Relaxed structures from a DFT study of gaseous GeMe(NMe2); name: (dimethylamido)(methyl)germanium

They can include metastable forms and fragments. An ion may have rearranged or come apart. Learned potentials proposed many of the starting structures.

The neutral form of GeMe(NMe2) (3 C, 1 Ge, 9 H and 1 N atoms, singlet), relaxed in ωB97X-D3(BJ):
14
pbc="F F F"
Ge 0.501 0.835 -1.42
C -1.079 1.933 -0.893
H -2.005 1.334 -0.881
H -0.949 2.378 0.108
H -1.213 2.753 -1.616
C 1.493 -1.439 -0.07
N 0.473 -0.404 -0.08
C -0.447 -0.528 1.034
H 2.17 -1.312 -0.928
H 2.097 -1.399 0.856
H 1.043 -2.448 -0.131
H -1.208 0.261 1.008
H 0.088 -0.458 2
H -0.964 -1.505 1.014

The cation of GeMe(NMe2) (3 C, 1 Ge, 9 H and 1 N atoms, charge +1, doublet), relaxed in ωB97X-D3(BJ):
14
pbc="F F F"
Ge 0.323 0.819 -1.179
C -1.147 2.095 -0.979
H -2.082 1.516 -1.023
H -1.02 2.578 0.002
H -1.107 2.836 -1.788
C 1.552 -1.474 -0.083
N 0.481 -0.473 -0.009
C -0.443 -0.639 1.12
H 2.201 -1.285 -0.95
H 2.163 -1.434 0.832
H 1.115 -2.48 -0.179
H -1.217 0.141 1.116
H 0.115 -0.577 2.067
H -0.934 -1.623 1.054

The anion of GeMe(NMe2) (3 C, 1 Ge, 9 H and 1 N atoms, charge -1, doublet), relaxed in ωB97X-D3(BJ):
14
pbc="F F F"
Ge -1.695 0.265 0.262
C -1.575 -1.766 0.451
H -1.233 -2.279 -0.465
H -0.899 -2.047 1.28
H -2.584 -2.149 0.689
C 0.573 1.979 0.089
N 0.226 0.592 0.257
C 1.102 -0.25 -0.513
H -0.128 2.615 0.657
H 0.539 2.32 -0.975
H 1.6 2.193 0.46
H 2.168 -0.091 -0.232
H 0.873 -1.313 -0.344
H 1.034 -0.068 -1.616
